Relaxed surfaces of Lu3C2 (C2/m)

Miller indices refer to the conventional cell with roughly a = 18.2 Å, b = 3.5 Å, c = 6.1 Å, beta = 109.0°. A slab's termination, or an adsorbate's site, needn't be the most stable one. Unless it was free, the lattice is the bulk crystal's, which may come from another functional.

A (20-1) slab (8 C and 12 Lu atoms, net moment 1.9 μB), relaxed in r2SCAN with the first 7 atoms held:
20
Lattice="3.5158 0 0 1.7579 9.1419 0 0 0 25.533" pbc="T T F"
C 3.516 2.046 10.918
Lu 1.758 0.426 11.484
C 1.758 7.74 11.89
Lu 3.516 6.264 12.2
Lu 3.516 2.55 13.333
C 1.758 1.023 13.775
Lu 1.758 8.638 14.216
Lu 3.516 4.569 7.797
C 1.758 3.123 8.154
Lu 3.516 1.603 8.642
Lu 1.758 7.032 9.658
C 3.516 5.529 9.9
Lu 1.758 3.697 10.466
Lu 1.758 4.89 15.316
C 3.516 3.404 15.773
Lu 1.758 1.584 16.098
C 1.758 9.062 16.495
Lu 3.516 7.574 17.159
C 1.758 5.756 17.477
Lu 3.516 4.393 17.892

A (30-1) slab (20 C and 30 Lu atoms, net moment 6.3 μB), relaxed in r2SCAN:
50
Lattice="3.5158 0 0 0 21.1172 0 0 0 25.348" pbc="T T F"
Lu 0 10.939 7.559
Lu 0 17.529 7.669
Lu 0 3.689 7.84
C 1.758 5.256 7.767
Lu 0 6.791 7.784
C 1.758 12.305 7.844
Lu 0 14.214 7.848
Lu 0 20.794 7.84
C 1.758 15.913 7.935
C 1.758 19.322 7.88
Lu 1.758 5.224 10.129
C 0 7.085 10.105
C 0 3.496 10.153
Lu 1.758 8.633 10.194
Lu 1.758 12.539 10.204
Lu 1.758 15.703 10.247
Lu 1.758 19.499 10.162
C 0 21.043 10.229
Lu 1.758 1.756 10.297
C 0 14.116 10.258
Lu 0 7.257 12.49
C 1.758 8.746 12.543
Lu 0 14.021 12.594
Lu 0 0.17 12.686
C 1.758 1.758 12.674
Lu 0 3.345 12.662
C 1.758 12.316 12.674
Lu 0 10.611 12.754
C 1.758 15.886 12.805
Lu 0 17.376 12.858
Lu 1.758 1.76 15.051
C 0 3.59 15.119
Lu 1.758 8.929 15.101
C 0 10.517 15.09
Lu 1.758 12.094 15.144
C 0 0.02 15.195
Lu 1.758 5.133 15.186
Lu 1.758 16 15.154
C 0 17.548 15.243
Lu 1.758 19.409 15.219
C 1.758 8.72 17.413
Lu 0 3.838 17.508
C 1.758 5.31 17.468
Lu 0 10.419 17.5
C 1.758 12.327 17.504
Lu 0 20.944 17.508
Lu 0 17.841 17.564
C 1.758 19.376 17.581
Lu 0 7.104 17.679
Lu 0 13.694 17.789

A (10-1) slab (16 C and 24 Lu atoms, net moment 3.4 μB), relaxed in r2SCAN:
40
Lattice="3.5158 0 0 0 17.2136 0 0 0 26.4873" pbc="T T F"
Lu 0 9.661 7.707
Lu 0 1.329 7.882
C 1.758 0.117 8.703
C 1.758 8.731 8.721
Lu 1.758 12.945 8.794
Lu 1.758 4.189 8.856
C 0 2.932 9.586
Lu 0 16.013 9.647
Lu 0 7.225 9.81
C 0 13.738 9.817
C 1.758 5.677 10.593
Lu 1.758 1.358 10.73
Lu 1.758 9.85 10.857
Lu 0 4.4 11.528
C 0 8.523 11.733
C 0 17.205 11.729
Lu 0 12.784 11.915
Lu 1.758 7.248 12.705
C 1.758 11.429 12.67
Lu 1.758 15.837 12.799
Lu 0 9.899 13.688
Lu 0 1.275 13.782
C 0 14.308 13.818
Lu 1.758 12.953 14.573
C 1.758 0 14.755
C 1.758 8.531 14.758
Lu 1.758 4.123 14.959
Lu 0 15.887 15.631
Lu 0 7.165 15.757
C 0 2.846 15.894
Lu 1.758 1.298 16.678
C 1.758 11.999 16.67
Lu 1.758 9.723 16.841
C 1.758 5.59 16.902
Lu 0 4.334 17.632
Lu 0 12.792 17.693
C 0 8.406 17.784
C 0 17.006 17.767
Lu 1.758 7.194 18.605
Lu 1.758 16.076 18.78

A (40-1) slab (24 C and 36 Lu atoms, net moment 6 μB), relaxed in r2SCAN:
60
Lattice="3.5158 0 0 0 25.1245 0 0 0 27.7134" pbc="T T F"
Lu 1.758 1.635 7.805
Lu 0 14.593 7.979
C 1.758 16.005 8.32
C 0 3.065 8.629
Lu 0 17.647 8.68
Lu 1.758 4.709 8.926
C 0 1.653 9.184
Lu 0 21.532 9.355
Lu 1.758 8.626 9.614
C 1.758 23.079 9.656
C 0 10.161 9.854
Lu 0 24.6 10.037
Lu 1.758 11.703 10.113
Lu 1.758 15.771 10.683
C 0 17.257 10.926
Lu 0 3.032 11.065
C 1.758 4.516 11.179
Lu 1.758 19.109 11.377
Lu 0 6.335 11.647
C 0 20.807 11.578
C 1.758 8.026 11.879
Lu 1.758 22.494 11.947
Lu 0 9.736 12.161
C 0 24.324 12.434
C 1.758 11.594 12.499
Lu 0 13.073 12.831
Lu 1.758 0.602 12.99
Lu 0 17.017 13.447
Lu 1.758 4.277 13.731
C 1.758 18.59 13.715
C 0 5.835 13.998
Lu 0 20.147 13.982
Lu 1.758 7.408 14.266
Lu 0 23.823 14.723
Lu 1.758 11.351 14.882
C 0 12.831 15.214
C 1.758 0.101 15.279
Lu 1.758 14.689 15.552
Lu 0 1.931 15.766
C 0 16.399 15.834
C 1.758 3.618 16.136
Lu 1.758 18.09 16.066
Lu 0 5.316 16.337
C 0 19.908 16.534
Lu 1.758 21.393 16.648
C 1.758 7.167 16.787
Lu 0 8.653 17.03
Lu 0 12.722 17.601
Lu 1.758 24.95 17.677
C 1.758 14.264 17.86
C 0 1.346 18.057
Lu 0 15.799 18.099
Lu 1.758 2.893 18.358
C 1.758 22.772 18.529
Lu 0 19.716 18.788
Lu 1.758 6.778 19.033
C 1.758 21.359 19.085
C 0 8.42 19.394
Lu 1.758 9.832 19.735
Lu 0 22.79 19.909
